Relaxed structures from a DFT study of atomic H adsorbed on Ni/Si-terminated NiSi(111) precovered with 5.2 H per nm²

They can include metastable forms and reference structures, such as a clean host or a free molecule. Learned potentials proposed many of the starting structures, and made any amorphous part.

A slab (H7Ni42Si48), relaxed in rev-vdW-DF2 with the first 51 atoms held:
97
Lattice="12.2077 0 0 -3.6401 9.4845 0 0 0 22.5" pbc="T T F"
Si 10.925 0.632 6
Si 5.643 3.794 6
Si 0.36 6.955 6
Ni 10.224 2.833 6.214
Ni 4.942 5.995 6.214
Ni -0.341 9.156 6.214
Si 5.426 0.475 6.349
Si 0.144 3.637 6.349
Si 7.069 6.798 6.349
Si 1.746 1.488 6.425
Si 8.671 4.65 6.425
Si 3.389 7.811 6.425
Ni 3.874 2.291 6.56
Ni -1.409 5.453 6.56
Ni 5.516 8.614 6.56
Si 8.455 1.331 6.774
Si 3.172 4.492 6.774
Si -2.11 7.654 6.774
Ni 6.365 2.25 7.511
Ni 1.083 5.412 7.511
Ni 8.008 8.573 7.511
Ni -0.119 1.743 7.78
Ni 6.806 4.905 7.78
Ni 1.523 8.066 7.78
Si 9.998 2.662 8.517
Si 4.716 5.824 8.517
Si -0.567 8.985 8.517
Ni 2.372 1.702 8.731
Ni 9.297 4.863 8.731
Ni 4.015 8.025 8.731
Si 6.102 0.357 8.942
Si 4.499 2.505 8.866
Si 0.82 3.518 8.942
Si -0.783 5.667 8.866
Si 7.745 6.68 8.942
Si 6.142 8.828 8.866
Ni 8.229 1.16 9.077
Ni 2.947 4.321 9.077
Ni -2.336 7.483 9.077
Si 0.603 0.2 9.291
Si 7.528 3.361 9.291
Si 2.246 6.522 9.291
Ni 10.721 1.119 10.028
Ni 5.438 4.28 10.028
Ni 0.156 7.441 10.028
Ni 4.236 0.612 10.297
Ni -1.046 3.773 10.297
Ni 5.879 6.934 10.297
Si 2.147 1.531 11.033
Si 9.072 4.692 11.033
Si 3.789 7.854 11.033
Ni 1.445 3.749 11.192
Ni 6.701 0.572 11.297
Ni 8.356 6.909 11.275
Si 5.154 2.397 11.432
Si 3.581 4.528 11.429
Si -1.698 7.676 11.431
Si 6.807 8.717 11.41
Si 8.845 1.364 11.45
Ni 7.303 3.175 11.548
Si -0.114 5.547 11.473
Ni 2.024 6.314 11.544
Ni 0.398 0.046 11.633
Si -0.265 2.246 11.725
Si 6.623 5.382 11.738
Si 1.311 8.518 11.768
Ni -0.792 9.469 12.592
Ni 9.798 3.096 12.659
Ni 4.444 6.271 12.686
Ni 3.289 2.647 12.811
Ni -1.988 5.748 12.842
Ni 4.964 8.935 12.856
Si 6.369 0.273 13.621
Ni 5.786 2.492 13.634
Si 1.315 3.556 13.576
Ni 7.402 8.724 13.59
Ni 0.472 5.713 13.703
Si 8.166 6.485 13.653
Ni -0.284 1.787 13.884
Si 7.882 3.347 13.865
Ni 6.399 4.997 13.88
Si 2.538 6.621 13.854
Si -1.071 7.505 14.027
Ni 1.046 8.257 13.955
Si -2.701 9.296 14
Si 9.755 1.139 14.055
Si 4.264 4.272 14.123
H 4.125 9.192 14.246
Si 4.054 1.058 14.3
Si -1.077 4.075 14.28
Si 5.818 7.234 14.3
H 0.89 1.194 14.917
H 9.089 1.3 15.398
H 3.673 4.481 15.494
H -1.421 4.067 15.745
H 5.409 7.337 15.746
H 3.664 1.143 15.751

A slab (H7Ni42Si48), relaxed in rev-vdW-DF2 with the first 51 atoms held:
97
Lattice="12.2077 0 0 -3.6401 9.4845 0 0 0 22.5" pbc="T T F"
Si 10.925 0.632 6
Si 5.643 3.794 6
Si 0.36 6.955 6
Ni 10.224 2.833 6.214
Ni 4.942 5.995 6.214
Ni -0.341 9.156 6.214
Si 5.426 0.475 6.349
Si 0.144 3.637 6.349
Si 7.069 6.798 6.349
Si 1.746 1.488 6.425
Si 8.671 4.65 6.425
Si 3.389 7.811 6.425
Ni 3.874 2.291 6.56
Ni -1.409 5.453 6.56
Ni 5.516 8.614 6.56
Si 8.455 1.331 6.774
Si 3.172 4.492 6.774
Si -2.11 7.654 6.774
Ni 6.365 2.25 7.511
Ni 1.083 5.412 7.511
Ni 8.008 8.573 7.511
Ni -0.119 1.743 7.78
Ni 6.806 4.905 7.78
Ni 1.523 8.066 7.78
Si 9.998 2.662 8.517
Si 4.716 5.824 8.517
Si -0.567 8.985 8.517
Ni 2.372 1.702 8.731
Ni 9.297 4.863 8.731
Ni 4.015 8.025 8.731
Si 6.102 0.357 8.942
Si 4.499 2.505 8.866
Si 0.82 3.518 8.942
Si -0.783 5.667 8.866
Si 7.745 6.68 8.942
Si 6.142 8.828 8.866
Ni 8.229 1.16 9.077
Ni 2.947 4.321 9.077
Ni -2.336 7.483 9.077
Si 0.603 0.2 9.291
Si 7.528 3.361 9.291
Si 2.246 6.522 9.291
Ni 10.721 1.119 10.028
Ni 5.438 4.28 10.028
Ni 0.156 7.441 10.028
Ni 4.236 0.612 10.297
Ni -1.046 3.773 10.297
Ni 5.879 6.934 10.297
Si 2.147 1.531 11.033
Si 9.072 4.692 11.033
Si 3.789 7.854 11.033
Ni 6.72 0.583 11.242
Ni 1.426 3.749 11.244
Ni 8.355 6.899 11.24
Si 5.174 2.394 11.433
Si 3.572 4.518 11.435
Si -0.099 5.549 11.449
Si -1.708 7.671 11.436
Si 6.816 8.709 11.449
Ni 0.398 0.003 11.542
Si 8.868 1.35 11.456
Ni 7.328 3.16 11.539
Ni 2.054 6.352 11.582
Si 1.347 8.566 11.728
Si -0.289 2.224 11.756
Si 6.63 5.377 11.75
Ni 9.75 3.115 12.678
Ni 4.434 6.271 12.677
Ni -0.838 9.434 12.65
Ni 3.291 2.608 12.793
Ni -1.981 5.785 12.81
Ni 4.926 8.934 12.836
Si 6.517 0.24 13.63
Ni 5.81 2.499 13.618
Si 1.26 3.447 13.64
Ni 0.549 5.699 13.647
Si 8.178 6.574 13.632
Ni 7.455 8.838 13.627
Si 0.938 0.295 13.859
Ni -0.529 1.937 13.916
Si 7.856 3.449 13.857
Ni 6.376 5.082 13.907
Ni 1.076 8.251 13.857
Si 9.571 1.108 14.112
Si 4.28 4.234 14.076
Si 2.626 6.678 14.05
Si -1.009 7.421 14.121
Si 4.14 1.014 14.265
Si -1.11 4.201 14.289
Si 5.817 7.336 14.28
H 3.649 4.426 15.43
H 8.951 1.304 15.471
H 3.123 6.724 15.476
H -1.616 7.636 15.483
H 3.765 1.05 15.723
H -1.5 4.268 15.743
H 5.486 7.386 15.748

A slab (H7Ni42Si48), relaxed in rev-vdW-DF2 with the first 51 atoms held:
97
Lattice="12.2077 0 0 -3.6401 9.4845 0 0 0 22.5" pbc="T T F"
Si 10.925 0.632 6
Si 5.643 3.794 6
Si 0.36 6.955 6
Ni 10.224 2.833 6.214
Ni 4.942 5.995 6.214
Ni -0.341 9.156 6.214
Si 5.426 0.475 6.349
Si 0.144 3.637 6.349
Si 7.069 6.798 6.349
Si 1.746 1.488 6.425
Si 8.671 4.65 6.425
Si 3.389 7.811 6.425
Ni 3.874 2.291 6.56
Ni -1.409 5.453 6.56
Ni 5.516 8.614 6.56
Si 8.455 1.331 6.774
Si 3.172 4.492 6.774
Si -2.11 7.654 6.774
Ni 6.365 2.25 7.511
Ni 1.083 5.412 7.511
Ni 8.008 8.573 7.511
Ni -0.119 1.743 7.78
Ni 6.806 4.905 7.78
Ni 1.523 8.066 7.78
Si 9.998 2.662 8.517
Si 4.716 5.824 8.517
Si -0.567 8.985 8.517
Ni 2.372 1.702 8.731
Ni 9.297 4.863 8.731
Ni 4.015 8.025 8.731
Si 6.102 0.357 8.942
Si 4.499 2.505 8.866
Si 0.82 3.518 8.942
Si -0.783 5.667 8.866
Si 7.745 6.68 8.942
Si 6.142 8.828 8.866
Ni 8.229 1.16 9.077
Ni 2.947 4.321 9.077
Ni -2.336 7.483 9.077
Si 0.603 0.2 9.291
Si 7.528 3.361 9.291
Si 2.246 6.522 9.291
Ni 10.721 1.119 10.028
Ni 5.438 4.28 10.028
Ni 0.156 7.441 10.028
Ni 4.236 0.612 10.297
Ni -1.046 3.773 10.297
Ni 5.879 6.934 10.297
Si 2.147 1.531 11.033
Si 9.072 4.692 11.033
Si 3.789 7.854 11.033
Ni 6.715 0.589 11.206
Ni 8.349 6.903 11.249
Ni 1.426 3.746 11.254
Si 8.859 1.352 11.433
Si 3.57 4.523 11.421
Si -0.128 5.558 11.419
Si -1.71 7.686 11.442
Si 6.807 8.714 11.448
Ni 0.392 0.009 11.543
Si 5.157 2.397 11.454
Ni 7.312 3.164 11.544
Ni 2.022 6.371 11.587
Si -0.297 2.218 11.749
Si 1.351 8.568 11.742
Si 6.62 5.378 11.761
Ni 9.739 3.102 12.665
Ni 4.444 6.268 12.673
Ni -0.79 9.424 12.687
Ni 3.29 2.643 12.843
Ni -2.002 5.794 12.817
Ni 4.921 8.954 12.818
Si 6.561 0.364 13.577
Ni 5.793 2.549 13.641
Si 1.243 3.412 13.645
Ni 0.446 5.63 13.61
Si 8.164 6.584 13.644
Ni 7.443 8.834 13.633
Si 0.942 0.246 13.864
Ni -0.524 1.905 13.908
Si 7.862 3.473 13.859
Ni 6.374 5.096 13.919
Si 2.53 6.296 13.912
Ni 1.203 8.181 13.907
Si 9.56 1.108 14.112
Si -0.988 7.446 14.104
Si 4.251 4.28 14.195
Si 4.173 1.005 14.281
Si -1.175 4.153 14.292
Si 5.776 7.354 14.283
H 2.445 7.692 14.845
H 8.96 1.322 15.478
H -1.53 7.629 15.498
H 3.802 4.384 15.633
H 3.841 1.033 15.75
H -1.559 4.215 15.747
H 5.409 7.425 15.744

A slab (H7Ni42Si48), relaxed in rev-vdW-DF2 with the first 51 atoms held:
97
Lattice="12.2077 0 0 -3.6401 9.4845 0 0 0 22.5" pbc="T T F"
Si 10.925 0.632 6
Si 5.643 3.794 6
Si 0.36 6.955 6
Ni 10.224 2.833 6.214
Ni 4.942 5.995 6.214
Ni -0.341 9.156 6.214
Si 5.426 0.475 6.349
Si 0.144 3.637 6.349
Si 7.069 6.798 6.349
Si 1.746 1.488 6.425
Si 8.671 4.65 6.425
Si 3.389 7.811 6.425
Ni 3.874 2.291 6.56
Ni -1.409 5.453 6.56
Ni 5.516 8.614 6.56
Si 8.455 1.331 6.774
Si 3.172 4.492 6.774
Si -2.11 7.654 6.774
Ni 6.365 2.25 7.511
Ni 1.083 5.412 7.511
Ni 8.008 8.573 7.511
Ni -0.119 1.743 7.78
Ni 6.806 4.905 7.78
Ni 1.523 8.066 7.78
Si 9.998 2.662 8.517
Si 4.716 5.824 8.517
Si -0.567 8.985 8.517
Ni 2.372 1.702 8.731
Ni 9.297 4.863 8.731
Ni 4.015 8.025 8.731
Si 6.102 0.357 8.942
Si 4.499 2.505 8.866
Si 0.82 3.518 8.942
Si -0.783 5.667 8.866
Si 7.745 6.68 8.942
Si 6.142 8.828 8.866
Ni 8.229 1.16 9.077
Ni 2.947 4.321 9.077
Ni -2.336 7.483 9.077
Si 0.603 0.2 9.291
Si 7.528 3.361 9.291
Si 2.246 6.522 9.291
Ni 10.721 1.119 10.028
Ni 5.438 4.28 10.028
Ni 0.156 7.441 10.028
Ni 4.236 0.612 10.297
Ni -1.046 3.773 10.297
Ni 5.879 6.934 10.297
Si 2.147 1.531 11.033
Si 9.072 4.692 11.033
Si 3.789 7.854 11.033
Ni 6.703 0.576 11.242
Ni 8.357 6.907 11.236
Ni 1.424 3.747 11.278
Si 8.852 1.347 11.431
Si 5.173 2.393 11.439
Si 3.578 4.517 11.447
Si -0.11 5.552 11.446
Si -1.704 7.681 11.437
Si 6.806 8.713 11.446
Ni 7.318 3.167 11.543
Ni 0.391 0.011 11.553
Ni 2.04 6.324 11.559
Si -0.319 2.214 11.74
Si 6.639 5.384 11.747
Si 1.337 8.541 11.755
Ni 9.73 3.102 12.655
Ni 4.474 6.274 12.671
Ni -0.837 9.433 12.687
Ni 3.305 2.62 12.811
Ni -1.971 5.788 12.828
Ni 4.927 8.952 12.825
Si 6.528 0.274 13.638
Ni 5.809 2.517 13.634
Si 1.271 3.315 13.634
Si 8.189 6.598 13.631
Ni 7.43 8.846 13.637
Ni 0.54 5.657 13.67
Si 2.628 6.766 13.835
Si 0.913 0.245 13.889
Ni -0.537 1.935 13.914
Si 7.862 3.441 13.87
Ni 6.414 5.099 13.909
Ni 1.078 8.281 13.923
Si 9.547 1.116 14.118
Si 4.316 4.272 14.095
Si -1.015 7.425 14.139
Si 4.14 1.047 14.301
Si -1.215 4.169 14.285
Si 5.792 7.345 14.298
H 1.506 4.77 14.555
H 3.652 4.5 15.428
H 8.97 1.322 15.495
H -1.602 7.603 15.516
H 3.76 1.121 15.757
H -1.557 4.251 15.75
H 5.404 7.412 15.752

A slab (H7Ni42Si48), relaxed in rev-vdW-DF2 with the first 51 atoms held:
97
Lattice="12.2077 0 0 -3.6401 9.4845 0 0 0 22.5" pbc="T T F"
Si 10.925 0.632 6
Si 5.643 3.794 6
Si 0.36 6.955 6
Ni 10.224 2.833 6.214
Ni 4.942 5.995 6.214
Ni -0.341 9.156 6.214
Si 5.426 0.475 6.349
Si 0.144 3.637 6.349
Si 7.069 6.798 6.349
Si 1.746 1.488 6.425
Si 8.671 4.65 6.425
Si 3.389 7.811 6.425
Ni 3.874 2.291 6.56
Ni -1.409 5.453 6.56
Ni 5.516 8.614 6.56
Si 8.455 1.331 6.774
Si 3.172 4.492 6.774
Si -2.11 7.654 6.774
Ni 6.365 2.25 7.511
Ni 1.083 5.412 7.511
Ni 8.008 8.573 7.511
Ni -0.119 1.743 7.78
Ni 6.806 4.905 7.78
Ni 1.523 8.066 7.78
Si 9.998 2.662 8.517
Si 4.716 5.824 8.517
Si -0.567 8.985 8.517
Ni 2.372 1.702 8.731
Ni 9.297 4.863 8.731
Ni 4.015 8.025 8.731
Si 6.102 0.357 8.942
Si 4.499 2.505 8.866
Si 0.82 3.518 8.942
Si -0.783 5.667 8.866
Si 7.745 6.68 8.942
Si 6.142 8.828 8.866
Ni 8.229 1.16 9.077
Ni 2.947 4.321 9.077
Ni -2.336 7.483 9.077
Si 0.603 0.2 9.291
Si 7.528 3.361 9.291
Si 2.246 6.522 9.291
Ni 10.721 1.119 10.028
Ni 5.438 4.28 10.028
Ni 0.156 7.441 10.028
Ni 4.236 0.612 10.297
Ni -1.046 3.773 10.297
Ni 5.879 6.934 10.297
Si 2.147 1.531 11.033
Si 9.072 4.692 11.033
Si 3.789 7.854 11.033
Ni 6.717 0.579 11.245
Ni 1.42 3.737 11.247
Ni 8.345 6.906 11.244
Si 8.868 1.362 11.445
Si 5.165 2.39 11.449
Si 3.575 4.509 11.443
Si -0.118 5.551 11.448
Si -1.708 7.67 11.438
Si 6.799 8.715 11.432
Ni 7.318 3.163 11.541
Ni 2.036 6.322 11.542
Ni -3.248 9.47 11.53
Si 1.348 8.541 11.747
Si -0.306 2.211 11.782
Si 6.63 5.381 11.754
Ni 9.746 3.122 12.668
Ni 4.456 6.271 12.674
Ni -0.826 9.435 12.664
Ni 3.282 2.626 12.825
Ni -1.996 5.788 12.812
Ni 4.94 8.962 12.825
Si 6.516 0.239 13.637
Ni 5.808 2.51 13.634
Si 1.244 3.434 13.647
Ni 0.516 5.675 13.633
Si 8.174 6.58 13.637
Ni 7.448 8.825 13.602
Si 0.935 0.315 13.824
Si 7.863 3.465 13.851
Ni 6.382 5.091 13.914
Si 2.568 6.605 13.863
Ni 1.09 8.24 13.899
Ni -0.542 1.963 14.013
Si 4.273 4.266 14.121
Si -1.022 7.43 14.114
Si 9.584 1.151 14.159
Si 4.149 1.018 14.285
Si -1.151 4.211 14.332
Si 5.787 7.348 14.287
H 8.821 1.295 15.443
H 10.988 1.822 15.369
H 3.674 4.464 15.491
H -1.615 7.636 15.485
H 3.768 1.068 15.742
H 5.415 7.415 15.746
H -1.576 4.409 15.759

A slab (H6Ni42Si48), relaxed in rev-vdW-DF2 with the first 51 atoms held:
96
Lattice="12.2077 0 0 -3.6401 9.4845 0 0 0 22.5" pbc="T T F"
Si 10.925 0.632 6
Si 5.643 3.794 6
Si 0.36 6.955 6
Ni 10.224 2.833 6.214
Ni 4.942 5.995 6.214
Ni -0.341 9.156 6.214
Si 5.426 0.475 6.349
Si 0.144 3.637 6.349
Si 7.069 6.798 6.349
Si 1.746 1.488 6.425
Si 8.671 4.65 6.425
Si 3.389 7.811 6.425
Ni 3.874 2.291 6.56
Ni -1.409 5.453 6.56
Ni 5.516 8.614 6.56
Si 8.455 1.331 6.774
Si 3.172 4.492 6.774
Si -2.11 7.654 6.774
Ni 6.365 2.25 7.511
Ni 1.083 5.412 7.511
Ni 8.008 8.573 7.511
Ni -0.119 1.743 7.78
Ni 6.806 4.905 7.78
Ni 1.523 8.066 7.78
Si 9.998 2.662 8.517
Si 4.716 5.824 8.517
Si -0.567 8.985 8.517
Ni 2.372 1.702 8.731
Ni 9.297 4.863 8.731
Ni 4.015 8.025 8.731
Si 6.102 0.357 8.942
Si 4.499 2.505 8.866
Si 0.82 3.518 8.942
Si -0.783 5.667 8.866
Si 7.745 6.68 8.942
Si 6.142 8.828 8.866
Ni 8.229 1.16 9.077
Ni 2.947 4.321 9.077
Ni -2.336 7.483 9.077
Si 0.603 0.2 9.291
Si 7.528 3.361 9.291
Si 2.246 6.522 9.291
Ni 10.721 1.119 10.028
Ni 5.438 4.28 10.028
Ni 0.156 7.441 10.028
Ni 4.236 0.612 10.297
Ni -1.046 3.773 10.297
Ni 5.879 6.934 10.297
Si 2.147 1.531 11.033
Si 9.072 4.692 11.033
Si 3.789 7.854 11.033
Ni 6.728 0.583 11.229
Ni 1.428 3.751 11.269
Ni 8.339 6.889 11.263
Si 8.87 1.362 11.449
Si 3.576 4.531 11.406
Si -0.107 5.552 11.445
Si -1.719 7.663 11.432
Si 6.813 8.71 11.443
Ni 0.396 0.004 11.545
Si 5.184 2.39 11.46
Ni 7.325 3.164 11.546
Ni 2.048 6.366 11.601
Si 1.36 8.573 11.723
Si -0.3 2.221 11.755
Si 6.588 5.372 11.782
Ni -0.821 9.414 12.639
Ni 9.739 3.119 12.693
Ni 4.438 6.309 12.66
Ni 3.288 2.57 12.801
Ni -1.994 5.787 12.823
Ni 4.932 8.954 12.829
Si 6.537 0.265 13.627
Ni 7.458 8.849 13.623
Ni 5.778 2.517 13.666
Si 1.267 3.463 13.653
Ni 0.518 5.673 13.65
Si 8.165 6.577 13.659
Ni 1.149 8.171 13.84
Si 0.954 0.278 13.855
Ni -0.509 1.937 13.925
Si 7.832 3.468 13.862
Si 4.208 4.298 13.923
Ni 6.33 5.098 13.965
Si 9.574 1.12 14.11
Si 2.613 6.446 14.14
Si -0.986 7.43 14.113
Si 4.173 0.932 14.257
Si -1.135 4.192 14.302
Si 5.81 7.374 14.284
H 8.968 1.311 15.477
H -1.565 7.657 15.486
H 3.08 6.682 15.559
H 3.797 0.95 15.714
H 5.466 7.424 15.749
H -1.519 4.255 15.757
